Relaxed crystal structures

Cu3FeO6 (Ibca), relaxed in r2SCAN+U:
{"group": "Ibca", "cell": {"a": 9.151, "b": 9.341, "c": 9.384}, "sites": [["Cu", "8c", 0.2082, 0, 0.25], ["Cu", "8d", 0.25, 0.2215, 0], ["Cu", "8e", 0, 0.25, 0.2845], ["Fe", "8a", 0, 0, 0], ["O", "16f", 0.0691, 0.1198, 0.1429], ["O", "16f", 0.1411, 0.1404, 0.4086], ["O", "16f", 0.1475, 0.0911, 0.8773]]}

Cu3GaO6 (Ibca), relaxed in r2SCAN+U:
{"group": "Ibca", "cell": {"a": 9.227, "b": 9.283, "c": 9.263}, "sites": [["Cu", "8c", 0.2074, 0, 0.25], ["Cu", "8d", 0.25, 0.2254, 0], ["Cu", "8e", 0, 0.25, 0.2925], ["Ga", "8a", 0, 0, 0], ["O", "16f", 0.074, 0.1251, 0.1465], ["O", "16f", 0.1412, 0.1354, 0.4114], ["O", "16f", 0.145, 0.0986, 0.8716]]}
